Relaxed structures from a DFT study of the reaction Sb2(g) → Sb2* (adsorption of a growth species) on clean Si(001)-2×1

They can include metastable forms and reference structures, such as a clean host or a free molecule. Learned potentials proposed many of the starting structures, and made any amorphous part.

A slab (H32Sb2Si112), relaxed in r2SCAN+rVV10 with the first 64 atoms held:
146
Lattice="15.3748 0 0 0 15.3748 0 0 0 25" pbc="T T F"
H 1.922 0.789 6
H 5.766 0.789 6
H 9.609 0.789 6
H 13.453 0.789 6
H 1.922 3.055 6
H 5.766 3.055 6
H 9.609 3.055 6
H 13.453 3.055 6
H 1.922 4.633 6
H 5.766 4.633 6
H 9.609 4.633 6
H 13.453 4.633 6
H 1.922 6.899 6
H 5.766 6.899 6
H 9.609 6.899 6
H 13.453 6.899 6
H 1.922 8.476 6
H 5.766 8.476 6
H 9.609 8.476 6
H 13.453 8.476 6
H 1.922 10.742 6
H 5.766 10.742 6
H 9.609 10.742 6
H 13.453 10.742 6
H 1.922 12.32 6
H 5.766 12.32 6
H 9.609 12.32 6
H 13.453 12.32 6
H 1.922 14.586 6
H 5.766 14.586 6
H 9.609 14.586 6
H 13.453 14.586 6
Si 1.922 1.922 6.968
Si 5.766 1.922 6.968
Si 9.609 1.922 6.968
Si 13.453 1.922 6.968
Si 1.922 5.766 6.968
Si 5.766 5.766 6.968
Si 9.609 5.766 6.968
Si 13.453 5.766 6.968
Si 1.922 9.609 6.968
Si 5.766 9.609 6.968
Si 9.609 9.609 6.968
Si 13.453 9.609 6.968
Si 1.922 13.453 6.968
Si 5.766 13.453 6.968
Si 9.609 13.453 6.968
Si 13.453 13.453 6.968
Si 0 1.922 8.327
Si 3.844 1.922 8.327
Si 7.687 1.922 8.327
Si 11.531 1.922 8.327
Si 0 5.766 8.327
Si 3.844 5.766 8.327
Si 7.687 5.766 8.327
Si 11.531 5.766 8.327
Si 0 9.609 8.327
Si 3.844 9.609 8.327
Si 7.687 9.609 8.327
Si 11.531 9.609 8.327
Si 0 13.453 8.327
Si 3.844 13.453 8.327
Si 7.687 13.453 8.327
Si 11.531 13.453 8.327
Si 3.867 0 9.688
Si 7.635 0.002 9.691
Si 11.546 -0.001 9.688
Si 3.901 3.838 9.677
Si 7.665 3.837 9.679
Si 11.583 3.839 9.683
Si 15.358 3.84 9.682
Si 3.86 7.691 9.682
Si 7.636 7.692 9.683
Si 11.554 7.694 9.679
Si 15.317 7.693 9.677
Si 3.903 11.533 9.68
Si 7.673 11.531 9.687
Si 11.584 11.529 9.691
Si 15.351 11.531 9.689
Si 15.316 15.373 9.681
Si 1.895 -0.001 10.941
Si 1.951 3.841 10.94
Si 9.625 3.829 10.941
Si 1.893 7.69 10.939
Si 9.594 7.702 10.941
Si 1.949 11.532 10.94
Si 9.588 0.011 10.964
Si 9.631 11.52 10.964
Si 5.746 0.004 11.15
Si 5.783 3.826 11.129
Si 13.478 3.834 11.13
Si 5.741 7.696 11.129
Si 13.435 7.705 11.13
Si 5.791 11.539 11.134
Si 13.428 15.366 11.136
Si 13.472 11.528 11.151
Si 9.609 5.765 12.222
Si 1.927 1.92 12.268
Si 9.584 1.93 12.302
Si 1.922 5.766 12.264
Si 1.918 9.611 12.267
Si 9.634 9.601 12.302
Si 1.924 13.453 12.268
Si 9.609 13.453 12.281
Si 13.47 1.91 12.543
Si 5.732 5.762 12.504
Si 13.487 5.769 12.505
Si 5.748 9.62 12.541
Si 5.778 1.919 12.571
Si 13.441 9.612 12.572
Si 5.768 13.452 12.555
Si 13.45 13.454 12.558
Si 7.776 5.76 13.679
Si 11.442 5.77 13.68
Si 0.114 1.808 13.805
Si 7.806 1.835 13.843
Si 11.445 1.929 13.803
Si 3.741 2.031 13.806
Si 3.734 5.658 13.796
Si 0.11 5.874 13.797
Si 0.104 9.5 13.805
Si 7.772 9.6 13.801
Si 3.73 9.724 13.804
Si 11.411 9.697 13.844
Si 3.738 13.349 13.806
Si 11.424 13.341 13.824
Si 0.109 13.557 13.805
Si 7.792 13.565 13.822
Si 2.856 0.003 14.543
Si 0.99 3.843 14.532
Si 2.855 7.689 14.532
Si 0.992 11.528 14.54
Si 8.73 11.574 14.568
Si 10.484 15.332 14.569
Si 8.404 3.871 14.873
Si 10.758 3.901 14.877
Si 8.46 7.63 14.876
Si 10.814 7.66 14.872
Si 8.27 0 15.286
Si 3.213 3.847 15.26
Si 0.631 7.685 15.26
Si 3.216 11.536 15.267
Si 10.942 11.53 15.288
Si 0.631 15.37 15.266
Sb 9.59 4.324 17.179
Sb 9.629 7.208 17.179

A slab (H32Sb2Si112), relaxed in r2SCAN+rVV10 with the first 64 atoms held:
146
Lattice="15.3748 0 0 0 15.3748 0 0 0 25" pbc="T T F"
H 1.922 0.789 6
H 5.766 0.789 6
H 9.609 0.789 6
H 13.453 0.789 6
H 1.922 3.055 6
H 5.766 3.055 6
H 9.609 3.055 6
H 13.453 3.055 6
H 1.922 4.633 6
H 5.766 4.633 6
H 9.609 4.633 6
H 13.453 4.633 6
H 1.922 6.899 6
H 5.766 6.899 6
H 9.609 6.899 6
H 13.453 6.899 6
H 1.922 8.476 6
H 5.766 8.476 6
H 9.609 8.476 6
H 13.453 8.476 6
H 1.922 10.742 6
H 5.766 10.742 6
H 9.609 10.742 6
H 13.453 10.742 6
H 1.922 12.32 6
H 5.766 12.32 6
H 9.609 12.32 6
H 13.453 12.32 6
H 1.922 14.586 6
H 5.766 14.586 6
H 9.609 14.586 6
H 13.453 14.586 6
Si 1.922 1.922 6.968
Si 5.766 1.922 6.968
Si 9.609 1.922 6.968
Si 13.453 1.922 6.968
Si 1.922 5.766 6.968
Si 5.766 5.766 6.968
Si 9.609 5.766 6.968
Si 13.453 5.766 6.968
Si 1.922 9.609 6.968
Si 5.766 9.609 6.968
Si 9.609 9.609 6.968
Si 13.453 9.609 6.968
Si 1.922 13.453 6.968
Si 5.766 13.453 6.968
Si 9.609 13.453 6.968
Si 13.453 13.453 6.968
Si 0 1.922 8.327
Si 3.844 1.922 8.327
Si 7.687 1.922 8.327
Si 11.531 1.922 8.327
Si 0 5.766 8.327
Si 3.844 5.766 8.327
Si 7.687 5.766 8.327
Si 11.531 5.766 8.327
Si 0 9.609 8.327
Si 3.844 9.609 8.327
Si 7.687 9.609 8.327
Si 11.531 9.609 8.327
Si 0 13.453 8.327
Si 3.844 13.453 8.327
Si 7.687 13.453 8.327
Si 11.531 13.453 8.327
Si 3.903 -0.001 9.68
Si 7.673 0 9.688
Si 11.584 0.002 9.691
Si 15.351 0 9.688
Si 3.86 3.84 9.682
Si 7.636 3.839 9.683
Si 11.554 3.837 9.679
Si 15.317 3.838 9.677
Si 3.902 7.693 9.677
Si 7.665 7.694 9.679
Si 11.583 7.691 9.683
Si 15.358 7.691 9.682
Si 3.867 11.531 9.689
Si 7.634 11.529 9.691
Si 11.546 11.531 9.687
Si 15.316 11.533 9.68
Si 1.949 -0.001 10.94
Si 1.893 3.841 10.94
Si 9.594 3.829 10.941
Si 1.951 7.69 10.94
Si 9.625 7.702 10.941
Si 1.895 11.532 10.94
Si 9.631 0.011 10.964
Si 9.587 11.52 10.964
Si 5.741 3.834 11.13
Si 13.435 3.826 11.13
Si 5.783 7.705 11.13
Si 13.478 7.697 11.13
Si 13.428 11.539 11.135
Si 5.791 15.367 11.135
Si 13.472 0.004 11.151
Si 5.746 11.527 11.151
Si 9.609 5.765 12.222
Si 1.917 1.92 12.268
Si 9.634 1.929 12.303
Si 1.922 5.765 12.263
Si 1.927 9.611 12.268
Si 9.584 9.601 12.303
Si 1.921 13.453 12.268
Si 9.609 13.453 12.28
Si 5.748 1.91 12.542
Si 5.731 5.769 12.505
Si 13.487 5.762 12.505
Si 13.47 9.621 12.542
Si 13.44 1.919 12.571
Si 5.778 9.612 12.571
Si 5.767 13.453 12.557
Si 13.451 13.452 12.557
Si 7.776 5.77 13.679
Si 11.443 5.761 13.679
Si 3.729 1.809 13.804
Si 11.412 1.834 13.844
Si 7.772 1.93 13.803
Si 0.103 2.03 13.805
Si 0.11 5.656 13.797
Si 3.734 5.875 13.797
Si 3.741 9.501 13.805
Si 11.446 9.601 13.803
Si 0.114 9.722 13.804
Si 7.807 9.697 13.844
Si 0.108 13.347 13.806
Si 7.794 13.34 13.822
Si 3.735 13.56 13.805
Si 11.425 13.566 13.822
Si 0.988 0.002 14.543
Si 2.853 3.844 14.532
Si 0.99 7.687 14.532
Si 2.856 11.529 14.542
Si 10.485 11.575 14.568
Si 8.734 15.331 14.568
Si 8.46 3.901 14.877
Si 10.814 3.871 14.871
Si 10.758 7.63 14.877
Si 8.404 7.66 14.871
Si 10.946 0 15.287
Si 0.63 3.845 15.261
Si 3.213 7.686 15.261
Si 0.631 11.534 15.266
Si 8.272 11.531 15.288
Si 3.213 15.372 15.267
Sb 9.63 4.323 17.178
Sb 9.589 7.208 17.178

A slab (H32Sb2Si112), relaxed in r2SCAN+rVV10 with the first 64 atoms held:
146
Lattice="15.3748 0 0 0 15.3748 0 0 0 25" pbc="T T F"
H 1.922 0.789 6
H 5.766 0.789 6
H 9.609 0.789 6
H 13.453 0.789 6
H 1.922 3.055 6
H 5.766 3.055 6
H 9.609 3.055 6
H 13.453 3.055 6
H 1.922 4.633 6
H 5.766 4.633 6
H 9.609 4.633 6
H 13.453 4.633 6
H 1.922 6.899 6
H 5.766 6.899 6
H 9.609 6.899 6
H 13.453 6.899 6
H 1.922 8.476 6
H 5.766 8.476 6
H 9.609 8.476 6
H 13.453 8.476 6
H 1.922 10.742 6
H 5.766 10.742 6
H 9.609 10.742 6
H 13.453 10.742 6
H 1.922 12.32 6
H 5.766 12.32 6
H 9.609 12.32 6
H 13.453 12.32 6
H 1.922 14.586 6
H 5.766 14.586 6
H 9.609 14.586 6
H 13.453 14.586 6
Si 1.922 1.922 6.968
Si 5.766 1.922 6.968
Si 9.609 1.922 6.968
Si 13.453 1.922 6.968
Si 1.922 5.766 6.968
Si 5.766 5.766 6.968
Si 9.609 5.766 6.968
Si 13.453 5.766 6.968
Si 1.922 9.609 6.968
Si 5.766 9.609 6.968
Si 9.609 9.609 6.968
Si 13.453 9.609 6.968
Si 1.922 13.453 6.968
Si 5.766 13.453 6.968
Si 9.609 13.453 6.968
Si 13.453 13.453 6.968
Si 0 1.922 8.327
Si 3.844 1.922 8.327
Si 7.687 1.922 8.327
Si 11.531 1.922 8.327
Si 0 5.766 8.327
Si 3.844 5.766 8.327
Si 7.687 5.766 8.327
Si 11.531 5.766 8.327
Si 0 9.609 8.327
Si 3.844 9.609 8.327
Si 7.687 9.609 8.327
Si 11.531 9.609 8.327
Si 0 13.453 8.327
Si 3.844 13.453 8.327
Si 7.687 13.453 8.327
Si 11.531 13.453 8.327
Si 3.909 -0.001 9.686
Si 3.874 3.846 9.695
Si 15.309 3.845 9.686
Si 7.65 3.855 9.712
Si 11.533 3.854 9.708
Si 3.895 7.678 9.669
Si 7.652 7.671 9.665
Si 11.602 7.674 9.664
Si 15.366 7.68 9.675
Si 3.852 11.538 9.675
Si 7.616 11.544 9.664
Si 11.567 11.547 9.665
Si 15.323 11.54 9.669
Si 7.686 15.365 9.709
Si 11.568 15.363 9.712
Si 15.345 15.372 9.695
Si 1.949 0.002 10.938
Si 1.895 3.841 10.938
Si 9.632 7.621 10.88
Si 1.952 7.685 10.94
Si 1.891 11.533 10.939
Si 9.587 11.597 10.88
Si 9.589 3.888 11.032
Si 9.629 15.331 11.033
Si 5.771 7.659 11.114
Si 13.491 7.67 11.114
Si 5.727 11.549 11.114
Si 13.447 11.56 11.114
Si 5.798 -0.001 11.152
Si 13.42 3.844 11.152
Si 5.755 3.853 11.165
Si 13.463 15.366 11.165
Si 9.609 9.609 12.002
Si 1.922 1.922 12.268
Si 9.609 1.922 12.304
Si 1.924 5.763 12.265
Si 1.922 9.609 12.265
Si 1.92 13.455 12.264
Si 9.596 5.837 12.399
Si 9.622 13.381 12.4
Si 5.717 9.603 12.453
Si 13.501 9.615 12.453
Si 5.771 1.922 12.565
Si 13.448 1.921 12.565
Si 5.78 5.775 12.589
Si 13.461 5.772 12.561
Si 5.758 13.446 12.561
Si 13.438 13.443 12.589
Si 7.826 9.595 13.466
Si 11.392 9.623 13.466
Si 3.736 1.819 13.806
Si 11.423 1.83 13.83
Si 0.108 2.025 13.806
Si 7.796 2.014 13.83
Si 0.115 5.655 13.802
Si 3.733 5.875 13.804
Si 3.744 9.503 13.791
Si 0.099 9.716 13.791
Si 0.11 13.342 13.804
Si 3.729 13.564 13.802
Si 7.779 5.79 13.928
Si 11.48 5.886 13.902
Si 7.738 13.332 13.903
Si 11.439 13.427 13.929
Si 2.845 3.847 14.539
Si 0.989 7.69 14.53
Si 2.854 11.529 14.53
Si 0.998 15.371 14.539
Si 10.542 3.861 14.591
Si 8.675 15.358 14.591
Si 8.395 7.875 14.938
Si 10.778 7.919 14.938
Si 8.44 11.298 14.939
Si 10.823 11.343 14.939
Si 8.328 3.867 15.216
Si 10.889 15.352 15.215
Si 3.221 0.003 15.266
Si 0.622 3.841 15.265
Si 3.214 7.695 15.256
Si 0.629 11.524 15.256
Sb 8.157 9.601 17.014
Sb 11.06 9.616 17.015

A slab (H32Sb2Si112), relaxed in r2SCAN+rVV10 with the first 64 atoms held:
146
Lattice="15.3748 0 0 0 15.3748 0 0 0 25" pbc="T T F"
H 1.922 0.789 6
H 5.766 0.789 6
H 9.609 0.789 6
H 13.453 0.789 6
H 1.922 3.055 6
H 5.766 3.055 6
H 9.609 3.055 6
H 13.453 3.055 6
H 1.922 4.633 6
H 5.766 4.633 6
H 9.609 4.633 6
H 13.453 4.633 6
H 1.922 6.899 6
H 5.766 6.899 6
H 9.609 6.899 6
H 13.453 6.899 6
H 1.922 8.476 6
H 5.766 8.476 6
H 9.609 8.476 6
H 13.453 8.476 6
H 1.922 10.742 6
H 5.766 10.742 6
H 9.609 10.742 6
H 13.453 10.742 6
H 1.922 12.32 6
H 5.766 12.32 6
H 9.609 12.32 6
H 13.453 12.32 6
H 1.922 14.586 6
H 5.766 14.586 6
H 9.609 14.586 6
H 13.453 14.586 6
Si 1.922 1.922 6.968
Si 5.766 1.922 6.968
Si 9.609 1.922 6.968
Si 13.453 1.922 6.968
Si 1.922 5.766 6.968
Si 5.766 5.766 6.968
Si 9.609 5.766 6.968
Si 13.453 5.766 6.968
Si 1.922 9.609 6.968
Si 5.766 9.609 6.968
Si 9.609 9.609 6.968
Si 13.453 9.609 6.968
Si 1.922 13.453 6.968
Si 5.766 13.453 6.968
Si 9.609 13.453 6.968
Si 13.453 13.453 6.968
Si 0 1.922 8.327
Si 3.844 1.922 8.327
Si 7.687 1.922 8.327
Si 11.531 1.922 8.327
Si 0 5.766 8.327
Si 3.844 5.766 8.327
Si 7.687 5.766 8.327
Si 11.531 5.766 8.327
Si 0 9.609 8.327
Si 3.844 9.609 8.327
Si 7.687 9.609 8.327
Si 11.531 9.609 8.327
Si 0 13.453 8.327
Si 3.844 13.453 8.327
Si 7.687 13.453 8.327
Si 11.531 13.453 8.327
Si 7.677 0 9.675
Si 11.597 0.007 9.7
Si 15.35 0.006 9.707
Si 3.831 3.841 9.67
Si 7.656 3.839 9.657
Si 11.576 3.845 9.692
Si 15.3 3.846 9.696
Si 3.875 7.692 9.657
Si 7.7 7.69 9.67
Si 11.606 7.685 9.696
Si 15.33 7.686 9.692
Si 3.854 11.531 9.675
Si 7.654 11.535 9.673
Si 11.556 11.525 9.707
Si 15.309 11.524 9.701
Si 3.877 15.371 9.673
Si 9.61 3.858 10.93
Si 1.922 7.674 10.929
Si 1.943 0.018 10.975
Si 9.634 0.006 10.956
Si 1.87 3.834 10.962
Si 5.747 3.8 11.038
Si 5.785 7.731 11.038
Si 9.661 7.697 10.962
Si 1.897 11.526 10.957
Si 9.588 11.513 10.974
Si 5.752 11.564 11.08
Si 5.779 15.342 11.08
Si 13.476 0.024 11.195
Si 13.432 3.864 11.204
Si 13.474 7.667 11.204
Si 13.43 11.507 11.195
Si 1.937 1.937 12.319
Si 9.61 1.953 12.264
Si 1.888 5.775 12.267
Si 5.766 5.766 12.312
Si 9.644 5.756 12.267
Si 1.921 9.578 12.264
Si 9.594 9.594 12.319
Si 1.925 13.449 12.281
Si 9.607 13.457 12.28
Si 5.718 1.879 12.44
Si 5.814 9.652 12.439
Si 5.766 13.453 12.518
Si 13.468 1.962 12.639
Si 13.437 9.569 12.64
Si 13.453 13.453 12.587
Si 13.452 5.765 12.682
Si 3.811 5.734 13.552
Si 7.721 5.796 13.552
Si 7.704 1.941 13.681
Si 3.828 9.59 13.681
Si 3.773 1.879 13.764
Si 7.758 9.652 13.764
Si 7.769 13.324 13.793
Si 0.125 13.365 13.824
Si 11.406 13.539 13.824
Si 3.762 13.582 13.793
Si 11.369 1.881 13.863
Si 0.164 2.081 13.904
Si 0.183 5.637 13.948
Si 11.347 5.894 13.948
Si 11.366 9.448 13.905
Si 0.161 9.651 13.864
Si 1.036 0.027 14.54
Si 10.495 11.502 14.54
Si 2.895 11.557 14.539
Si 8.639 15.348 14.538
Si 10.438 3.884 14.697
Si 1.095 7.646 14.693
Si 3.525 3.898 14.937
Si 7.961 3.917 14.902
Si 3.572 7.613 14.903
Si 8.009 7.632 14.938
Si 3.268 0.043 15.21
Si 10.852 0.006 15.243
Si 0.682 11.525 15.244
Si 8.263 11.488 15.21
Si 0.933 3.85 15.395
Si 10.6 7.681 15.398
Sb 5.748 4.331 16.576
Sb 5.784 7.199 16.577

A slab (H32Sb2Si112), relaxed in r2SCAN+rVV10 with the first 64 atoms held:
146
Lattice="15.3748 0 0 0 15.3748 0 0 0 25" pbc="T T F"
H 1.922 0.789 6
H 5.766 0.789 6
H 9.609 0.789 6
H 13.453 0.789 6
H 1.922 3.055 6
H 5.766 3.055 6
H 9.609 3.055 6
H 13.453 3.055 6
H 1.922 4.633 6
H 5.766 4.633 6
H 9.609 4.633 6
H 13.453 4.633 6
H 1.922 6.899 6
H 5.766 6.899 6
H 9.609 6.899 6
H 13.453 6.899 6
H 1.922 8.476 6
H 5.766 8.476 6
H 9.609 8.476 6
H 13.453 8.476 6
H 1.922 10.742 6
H 5.766 10.742 6
H 9.609 10.742 6
H 13.453 10.742 6
H 1.922 12.32 6
H 5.766 12.32 6
H 9.609 12.32 6
H 13.453 12.32 6
H 1.922 14.586 6
H 5.766 14.586 6
H 9.609 14.586 6
H 13.453 14.586 6
Si 1.922 1.922 6.968
Si 5.766 1.922 6.968
Si 9.609 1.922 6.968
Si 13.453 1.922 6.968
Si 1.922 5.766 6.968
Si 5.766 5.766 6.968
Si 9.609 5.766 6.968
Si 13.453 5.766 6.968
Si 1.922 9.609 6.968
Si 5.766 9.609 6.968
Si 9.609 9.609 6.968
Si 13.453 9.609 6.968
Si 1.922 13.453 6.968
Si 5.766 13.453 6.968
Si 9.609 13.453 6.968
Si 13.453 13.453 6.968
Si 0 1.922 8.327
Si 3.844 1.922 8.327
Si 7.687 1.922 8.327
Si 11.531 1.922 8.327
Si 0 5.766 8.327
Si 3.844 5.766 8.327
Si 7.687 5.766 8.327
Si 11.531 5.766 8.327
Si 0 9.609 8.327
Si 3.844 9.609 8.327
Si 7.687 9.609 8.327
Si 11.531 9.609 8.327
Si 0 13.453 8.327
Si 3.844 13.453 8.327
Si 7.687 13.453 8.327
Si 11.531 13.453 8.327
Si 7.639 3.846 9.691
Si 3.864 3.854 9.699
Si 11.537 3.85 9.709
Si 15.323 3.855 9.708
Si 3.889 7.677 9.658
Si 7.685 7.679 9.67
Si 11.608 7.674 9.669
Si 15.331 7.672 9.667
Si 3.846 11.54 9.67
Si 7.642 11.542 9.658
Si 11.575 11.546 9.667
Si 15.297 11.544 9.67
Si 3.893 15.373 9.691
Si 7.667 15.365 9.699
Si 11.582 15.363 9.708
Si 15.368 15.368 9.709
Si 9.663 7.633 10.919
Si 1.921 7.668 10.895
Si 9.611 11.549 10.895
Si 1.868 11.585 10.92
Si 1.908 3.871 10.991
Si 9.57 3.863 10.995
Si 9.623 15.347 10.992
Si 1.961 15.355 10.995
Si 5.779 0 11.146
Si 5.752 3.843 11.146
Si 5.783 7.647 11.073
Si 13.477 7.682 11.148
Si 13.428 11.537 11.148
Si 5.748 11.571 11.073
Si 13.425 3.855 11.17
Si 13.481 15.364 11.169
Si 1.847 9.611 12.122
Si 9.683 9.606 12.122
Si 1.935 1.931 12.289
Si 9.596 1.912 12.289
Si 1.95 5.828 12.33
Si 9.581 13.39 12.331
Si 9.57 5.785 12.357
Si 5.766 9.609 12.351
Si 1.961 13.433 12.357
Si 13.452 9.609 12.543
Si 5.766 1.922 12.552
Si 13.453 1.922 12.572
Si 5.815 5.77 12.551
Si 13.426 5.785 12.595
Si 5.717 13.448 12.551
Si 13.48 13.434 12.595
Si 3.711 9.636 13.456
Si 7.821 9.582 13.456
Si 3.754 1.796 13.821
Si 11.41 1.856 13.811
Si 0.121 1.989 13.812
Si 7.778 2.048 13.821
Si 3.826 5.845 13.834
Si 11.405 9.483 13.768
Si 0.124 9.737 13.769
Si 7.705 13.373 13.835
Si 0.1 5.675 13.855
Si 7.779 5.785 13.896
Si 11.393 5.936 13.877
Si 0.137 13.285 13.877
Si 3.752 13.434 13.896
Si 11.431 13.544 13.855
Si 10.518 3.896 14.546
Si 1.013 15.324 14.547
Si 8.643 0.017 14.575
Si 2.887 3.826 14.575
Si 0.938 7.729 14.555
Si 10.594 11.492 14.557
Si 3.3 7.877 14.942
Si 8.34 7.864 14.942
Si 8.231 11.341 14.942
Si 3.193 11.354 14.941
Si 10.87 0.02 15.236
Si 0.661 3.825 15.237
Si 8.303 3.881 15.244
Si 3.23 15.338 15.244
Si 10.787 7.769 15.314
Si 0.744 11.452 15.313
Sb 4.278 9.634 16.788
Sb 7.253 9.582 16.787
